Relaxed structures from a DFT study of these cases:
- Sn on Zn's site with added H near the interface of amorphous Al2O3 on amorphous InGaZn4O7
- Sn on Zn's site near the interface of amorphous Al2O3 on amorphous InGaZn4O7

They can include metastable forms and reference structures, such as a clean host or a free molecule. Learned potentials proposed many of the starting structures, and made any amorphous part.

A periodic cell (Al52Ga11HIn11O155SnZn43, charge +1), relaxed in HSE06:
274
Lattice="11 0 0 0 11 0 0 0 25.5228" pbc="T T T"
Al 3.613 1.339 0.023
Zn 3.565 4.383 0.018
O 5.505 3.869 0.149
Zn 0.544 1.324 0.162
O 8.555 7.763 0.194
Al 10.683 4.582 0.317
Zn 2.271 6.949 0.312
Zn 10.522 7.895 0.366
Zn 5.096 8.654 0.376
Ga 6.651 0.506 0.478
In 7.567 5.841 0.631
O 7.007 9.737 0.591
O 3.204 8.83 0.765
Zn 8.614 2.32 1.389
O 2.999 5.609 1.413
O 6.033 7.212 1.44
O 3.95 1.857 1.684
O 10.424 1.566 1.827
O 7.758 4.019 2.027
O 6.865 1.386 2.078
O 10.854 4.481 2.107
O 0.869 7.604 2.072
In 7.749 8.465 2.129
In 5.702 3.211 2.221
Zn 4.455 6.541 2.353
Zn 1.361 5.705 2.531
O 8.728 6.626 2.597
Zn 2.348 8.903 2.576
Zn 10.664 10.917 2.799
Ga 3.048 0.965 3.025
O 9.512 9.368 3.046
O 1.658 10.693 3.037
Zn 0.345 2.806 3.138
O 4.858 4.887 3.27
Zn 10.467 7.67 3.454
In 8.941 4.817 3.593
O 3.792 7.928 3.608
O 6.97 9.574 3.68
Zn 6.285 0.669 3.802
O 2.174 2.44 3.803
O 4.388 10.989 3.825
O 5.497 2.564 4.311
O 1.926 5.466 4.425
Zn 5.267 8.98 4.4
In 3.448 3.86 4.616
O 10.219 3.454 4.674
Ga 8.625 10.036 4.669
O 10.267 0.179 4.81
Zn 5.789 5.695 4.76
O 0.925 8.402 4.806
Zn 2.594 7.298 5.027
O 9.904 6.424 5.096
Zn 1.045 10.359 5.075
O 7.592 4.965 5.248
O 7.653 0.524 5.27
O 6.399 7.34 5.5
Zn 4.19 0.404 5.704
In 0.382 4.847 5.744
Zn 9.416 1.582 5.937
Ga 8.139 6.787 5.9
O 4.641 4.695 6.047
In 6.414 3.202 6.138
O 8.858 8.802 6.111
O 2.358 0.185 6.213
O 5.131 9.695 6.226
In 10.808 7.967 6.522
O 1.809 3.605 6.668
O 3.204 7.692 6.823
Zn 6.555 10.991 6.802
O 5.213 1.525 6.923
Zn 1.517 1.684 6.994
O 8.165 2.477 7.132
Zn 5.197 7.945 7.055
O 0.514 6.175 7.418
Zn 2.747 9.573 7.481
O 10.701 1.5 7.58
O 0.768 9.389 7.584
O 8.587 6.837 7.742
Zn 4.646 5.061 7.963
O 6.196 3.957 8.156
Zn 2.28 6.779 8.25
In 8.303 8.865 8.416
Ga 1.951 3.827 8.534
O 5.652 6.722 8.493
O 7.001 10.425 8.528
Zn 4.203 1.209 8.553
Zn 9.691 2.869 8.568
Zn 7.291 5.503 8.631
Zn 0.097 10.873 8.613
Zn 6.986 2.276 8.79
O 2.519 2.113 8.888
O 3.846 10.303 8.91
Zn 10.244 5.708 8.962
O 3.1 5.123 9.098
O 0.37 4.019 9.41
O 8.748 4.498 9.388
O 9.566 10.087 9.595
O 5.609 1.455 9.941
O 2.369 7.71 9.878
O 8.561 2.022 10.066
Zn 5.639 10.375 10.094
O 7.38 8.18 10.188
O 1.204 10.956 10.239
Zn 5.48 7.339 10.314
O 10.47 7.017 10.375
Ga 8.549 0.288 10.668
H 7.319 9.041 10.726
In 2.845 9.605 10.692
In 2.173 1.676 10.992
Ga 1.141 7.208 11.121
Ga 8.415 3.613 11.16
O 4.75 8.879 11.228
Zn 3.519 5.111 11.273
Zn 10.803 9.923 11.285
Ga 5.378 2.469 11.441
O 6.608 3.847 11.411
Zn 0.457 4.342 11.411
O 7.159 10.397 11.405
O 3.682 3.19 11.49
Sn 8.694 6.885 11.555
O 3.506 0.304 11.817
O 9.662 4.778 11.911
O 5.02 6.183 11.879
O 1.176 8.796 12.031
O 9.722 0.285 12.101
O 0.693 2.566 12.122
O 1.749 5.721 12.076
O 9.357 8.546 12.637
Zn 6.5 5.292 12.806
O 8.476 2.551 12.924
Ga 10.177 1.817 13.036
Zn 4.774 7.869 12.975
Zn 7.832 9.693 13.095
O 5.609 1.62 13.17
Al 4.096 0.526 13.439
Zn 0.03 8.554 13.676
O 8.03 6.134 13.807
Zn 9.709 5.227 13.86
O 3.037 7.522 13.877
Zn 4.298 3.217 14.14
Al 2.036 6.058 14.089
O 6.379 8.328 14.12
Ga 7.117 2.405 14.151
Zn 1.5 2.701 14.182
O 3.127 1.654 14.261
O 2.745 4.42 14.267
O 0.253 6.676 14.252
O 0.154 1.188 14.385
O 6.177 4.049 14.358
O 4.238 9.979 14.35
O 10.662 3.749 14.459
O 7.225 10.66 14.65
O 1.244 9.608 14.827
Al 2.866 8.906 14.95
Al 7.569 7.314 15.051
Al 5.801 9.759 15.274
Al 0.375 10.981 15.557
O 7.799 1.891 15.811
O 9.049 7.829 15.892
Al 8.139 0.189 16.032
O 4.348 5.671 16.039
O 1.833 6.005 16.02
O 9.719 10.419 15.986
Al 5.905 4.774 16.079
Al 0.199 6.723 16.08
O 4.594 3.221 16.189
Al 10.804 3.803 16.176
Al 2.977 4.415 16.182
O 1.523 3.245 16.311
O 6.784 6.385 16.291
O 5.339 0.157 16.576
O 10.124 5.438 16.642
O 3.191 8.413 16.596
O 6.373 8.895 16.718
O 0.933 0.53 17.046
O 7.409 4.168 16.996
Al 9.743 8.969 17.003
O 0.346 8.205 17.082
Al 4.854 1.771 17.151
O 9.863 2.889 17.276
Al 3.508 6.477 17.429
Al 1.629 1.981 17.562
Al 7.975 2.555 17.551
Al 8.558 5.374 17.575
Al 6.414 7.452 17.826
Al 1.937 8.655 17.835
O 7.742 10.993 17.762
O 3.296 1.523 17.972
O 3.077 4.721 17.963
Al 6.088 10.234 17.992
O 6.181 2.341 18.234
O 5.011 6.566 18.47
O 7.779 6.597 18.603
O 2.415 7.197 18.635
O 9.493 9.428 18.699
O 2.216 10.032 18.855
O 1.098 2.921 18.959
O 8.796 1.891 19.104
Al 10.199 3.069 19.125
O 9.162 4.568 19.127
O 5.988 8.818 19.097
O 5.094 0.126 19.334
Al 8.943 0.132 19.26
Al 3.335 0.327 19.269
Al 2.51 4.171 19.508
Al 5.743 3.098 19.744
O 3.947 3.102 20.128
O 6.447 4.69 20.082
O 1.137 5.287 20.078
Al 5.186 5.928 20.101
Al 10.01 8.497 20.088
Al 8.176 5.625 20.172
O 0.734 8.405 20.175
O 10.679 0.246 20.279
Al 2.024 6.953 20.338
Al 1.184 10.138 20.433
O 9.341 6.99 20.493
Al 5.044 8.637 20.581
O 7.759 10.801 20.577
O 3.567 5.574 20.657
O 2.453 0.411 20.804
Al 6.107 0.337 20.86
O 10.523 3.026 20.965
O 3.317 8.329 20.984
O 5.906 2.057 21.166
O 5.852 7.154 21.211
Al 0.565 4.359 21.426
Al 10.746 1.421 21.676
O 9.522 9.183 21.669
O 5.301 9.984 21.668
Al 4.262 2.621 21.859
O 8.357 5.552 22.042
O 2.176 3.76 22.052
O 1.831 6.635 22.143
Al 9.022 7.294 22.208
Al 8.405 10.483 22.242
O 0.953 10.069 22.373
O 9.238 1.121 22.534
Al 3.278 5.332 22.51
Al 2.349 0.314 22.587
Al 2.974 8.065 22.744
O 3.956 1.145 22.793
O 4.706 4.074 22.827
O 1.065 1.608 22.945
O 6.839 0.316 23.015
O 10.782 4.818 22.965
O 7.63 7.927 23.031
Al 5.968 7.218 23.091
O 4.204 6.825 23.179
Al 8.958 4.578 23.335
O 10.426 7.492 23.299
O 7.556 3.38 23.401
Al 10.612 9.311 23.366
Al 5.067 10.565 23.385
Al 7.899 1.661 23.539
O 3.26 9.842 23.491
Al 0.812 6.351 23.643
Al 1.635 3.258 23.765
O 8.962 9.943 23.909
Al 6.041 4.213 23.993
O 2.275 5.09 24.091
O 5.759 8.869 24.101
O 6.519 5.877 24.227
O 1.924 7.874 24.21
Al 7.694 8.893 24.56
O 2.993 2.728 24.767
Al 2.117 9.568 24.994
O 5.045 0.402 25.087
O 0.376 3.155 25.089
O 9.072 4.75 25.116
O 0.294 9.547 25.082
O 8.027 1.477 25.262
O 0.351 6.144 25.418
O 2.172 0.309 25.516

A periodic cell (Al52Ga11HIn11O155SnZn43, charge +2, net moment 1 μB), relaxed in HSE06:
274
Lattice="11 0 0 0 11 0 0 0 25.5228" pbc="T T T"
O 2.186 0.306 0.007
Al 3.624 1.338 0.015
Zn 3.58 4.363 0.027
O 5.519 3.868 0.146
Zn 0.554 1.321 0.164
Zn 2.331 6.905 0.241
O 8.569 7.767 0.205
Al 10.693 4.586 0.309
Zn 10.542 7.898 0.376
Zn 5.101 8.659 0.372
Ga 6.658 0.505 0.48
In 7.575 5.849 0.625
O 7.012 9.736 0.598
O 3.205 8.81 0.753
Zn 8.626 2.326 1.374
O 3.009 5.603 1.414
O 6.039 7.216 1.436
O 3.963 1.874 1.673
O 10.429 1.569 1.829
O 7.767 4.02 2.022
O 6.882 1.382 2.086
O 10.856 4.491 2.1
O 0.839 7.616 2.078
In 7.741 8.47 2.142
In 5.723 3.208 2.218
Zn 4.465 6.541 2.345
Zn 1.355 5.729 2.509
O 8.716 6.634 2.623
Zn 2.326 8.895 2.55
Zn 10.637 10.926 2.807
Ga 3.047 0.976 2.998
O 1.654 10.705 3.019
Zn 0.35 2.821 3.132
O 9.498 9.373 3.076
O 4.893 4.894 3.274
Zn 10.454 7.67 3.459
In 8.944 4.814 3.591
O 3.784 7.93 3.587
O 6.956 9.572 3.709
O 4.392 0.013 3.812
Zn 6.317 0.661 3.812
O 2.184 2.45 3.795
O 5.515 2.549 4.326
O 1.931 5.478 4.414
Zn 5.203 9.038 4.369
In 3.454 3.89 4.576
O 10.227 3.467 4.67
Ga 8.624 10.012 4.708
O 10.262 0.174 4.835
Zn 5.807 5.72 4.774
O 0.96 8.433 4.802
Zn 2.615 7.299 5.024
Zn 1.079 10.396 5.024
O 9.927 6.438 5.107
O 7.641 0.48 5.348
O 7.604 4.967 5.263
O 6.429 7.348 5.55
Zn 4.194 0.504 5.674
In 0.385 4.867 5.735
Ga 8.171 6.79 5.913
Zn 9.402 1.55 5.979
O 4.64 4.695 6.035
In 6.42 3.207 6.136
O 2.363 0.229 6.197
O 8.885 8.772 6.151
O 4.994 9.705 6.204
In 10.859 8.007 6.51
O 1.777 3.618 6.691
O 3.232 7.655 6.827
Zn 6.502 10.891 6.828
O 5.262 1.504 6.968
Zn 1.49 1.699 6.991
Zn 5.235 7.974 7.063
O 8.176 2.505 7.166
O 0.51 6.196 7.43
Zn 2.834 9.588 7.397
O 10.69 1.482 7.614
O 0.845 9.352 7.651
O 8.605 6.773 7.779
Zn 4.613 5.097 7.934
O 6.155 3.966 8.154
Zn 2.261 6.818 8.256
Ga 1.926 3.847 8.544
O 5.661 6.735 8.518
In 8.344 8.742 8.516
O 6.827 10.048 8.475
Zn 4.187 1.227 8.565
Zn 9.688 2.869 8.592
Zn 7.261 5.482 8.621
Zn 0.113 10.842 8.611
Zn 6.965 2.314 8.786
O 2.51 2.139 8.913
Zn 10.211 5.724 8.928
O 3.82 10.329 8.914
O 3.086 5.136 9.111
O 0.33 4.041 9.416
O 8.71 4.522 9.457
O 9.542 10.095 9.602
O 5.643 1.417 9.944
O 2.394 7.702 9.912
O 8.537 2.018 10.079
Zn 5.625 10.329 10.073
Zn 5.418 7.329 10.31
O 1.178 10.985 10.267
O 10.462 7.02 10.399
O 7.506 7.978 10.405
Ga 8.551 0.291 10.697
In 2.831 9.628 10.668
H 7.382 8.92 10.847
In 2.155 1.703 11.006
Ga 1.154 7.226 11.137
Ga 8.375 3.616 11.171
Zn 3.497 5.108 11.241
O 4.743 8.879 11.221
Zn 10.821 10.006 11.344
Ga 5.364 2.452 11.43
O 6.569 3.862 11.404
Zn 0.404 4.376 11.406
O 7.191 10.284 11.351
O 3.679 3.19 11.497
Sn 8.836 6.915 11.684
O 3.494 0.314 11.812
O 9.59 4.882 11.939
O 4.991 6.19 11.888
O 1.163 8.816 12.039
O 0.651 2.606 12.113
O 1.726 5.72 12.075
O 9.673 0.307 12.163
O 9.383 8.576 12.692
Zn 6.408 5.261 12.826
O 8.455 2.588 12.908
Zn 4.757 7.894 12.976
Ga 10.163 1.871 13.086
Zn 7.838 9.739 13.111
O 5.615 1.607 13.155
Al 4.094 0.514 13.431
O 8.015 6.223 13.671
Zn 0.074 8.563 13.712
Zn 9.675 5.222 13.934
O 3.019 7.521 13.87
Zn 4.294 3.212 14.147
Al 2.028 6.048 14.079
O 6.38 8.365 14.095
Ga 7.105 2.392 14.152
Zn 1.518 2.678 14.186
O 0.223 6.654 14.228
O 3.142 1.643 14.267
O 2.728 4.403 14.251
O 4.238 9.971 14.347
O 0.198 1.156 14.351
O 10.571 3.674 14.444
O 6.184 4.05 14.362
O 7.217 10.698 14.643
O 1.261 9.606 14.857
Al 7.554 7.356 15.03
Al 2.877 8.893 14.966
Al 5.802 9.782 15.278
Al 0.377 10.98 15.566
O 7.813 1.903 15.8
O 9.064 7.817 15.851
Al 8.146 0.2 16.031
O 4.331 5.667 16.02
O 1.807 5.99 15.988
O 9.715 10.408 15.961
Al 5.892 4.771 16.088
Al 0.183 6.714 16.067
O 4.595 3.219 16.182
Al 10.783 3.765 16.163
Al 2.958 4.42 16.174
O 6.774 6.383 16.228
O 1.506 3.235 16.288
O 5.339 0.149 16.574
O 10.102 5.413 16.582
O 3.199 8.388 16.604
O 6.426 8.9 16.694
O 7.401 4.168 16.997
Al 9.737 8.959 16.99
O 0.899 0.548 17.056
O 0.34 8.188 17.075
Al 4.85 1.768 17.151
O 9.848 2.88 17.282
Al 3.523 6.474 17.431
Al 1.627 1.984 17.566
Al 7.963 2.548 17.562
Al 8.572 5.348 17.577
O 7.747 0.019 17.756
Al 6.424 7.449 17.804
Al 1.932 8.638 17.844
O 3.065 4.718 17.947
O 3.292 1.516 17.962
Al 6.102 10.239 17.996
O 6.176 2.343 18.227
O 5.034 6.537 18.444
O 7.794 6.596 18.562
O 2.423 7.181 18.632
O 9.487 9.432 18.68
O 2.22 10.031 18.836
O 1.096 2.931 18.949
O 8.786 1.902 19.12
Al 10.201 3.066 19.135
O 9.18 4.576 19.124
O 5.971 8.806 19.067
O 5.104 0.127 19.331
Al 8.951 0.142 19.265
Al 3.342 0.319 19.263
Al 2.515 4.178 19.505
Al 5.748 3.101 19.742
O 3.951 3.108 20.117
O 6.461 4.695 20.07
O 1.14 5.286 20.075
Al 5.195 5.928 20.094
O 0.733 8.405 20.146
Al 10.007 8.507 20.076
Al 8.18 5.63 20.166
O 10.679 0.249 20.266
Al 2.027 6.95 20.336
Al 1.186 10.138 20.422
O 9.322 7.006 20.475
O 3.574 5.576 20.645
Al 5.045 8.64 20.571
O 7.759 10.793 20.568
O 2.455 0.41 20.791
Al 6.114 0.343 20.874
O 10.533 3.023 20.965
O 3.315 8.332 20.97
O 5.91 2.066 21.161
O 5.859 7.159 21.197
Al 0.575 4.357 21.427
Al 10.752 1.417 21.676
O 9.529 9.188 21.66
O 5.302 9.98 21.662
Al 4.262 2.628 21.855
O 8.373 5.553 22.032
O 2.188 3.762 22.052
O 1.836 6.634 22.136
Al 9.024 7.299 22.198
Al 8.407 10.481 22.237
O 0.956 10.07 22.356
O 9.241 1.118 22.526
Al 3.288 5.337 22.508
Al 2.356 0.314 22.576
Al 2.975 8.074 22.732
O 3.963 1.145 22.78
O 4.715 4.082 22.819
O 1.073 1.606 22.94
O 6.839 0.323 22.993
O 10.793 4.817 22.964
O 7.636 7.928 23.029
Al 5.974 7.225 23.087
O 4.209 6.837 23.168
Al 8.965 4.58 23.331
O 10.428 7.494 23.287
O 7.564 3.384 23.395
Al 10.617 9.313 23.361
Al 5.072 10.564 23.381
Al 7.902 1.663 23.53
O 3.262 9.847 23.485
Al 0.809 6.356 23.633
Al 1.643 3.258 23.764
O 8.964 9.945 23.904
Al 6.05 4.216 23.987
O 2.293 5.099 24.094
O 5.768 8.875 24.099
O 6.523 5.882 24.222
O 1.922 7.882 24.192
Al 7.705 8.89 24.564
O 3.004 2.724 24.754
Al 2.121 9.568 24.992
O 5.056 0.402 25.083
O 0.388 3.154 25.09
O 9.08 4.755 25.112
O 0.3 9.555 25.074
O 8.026 1.478 25.255
O 0.368 6.147 25.412
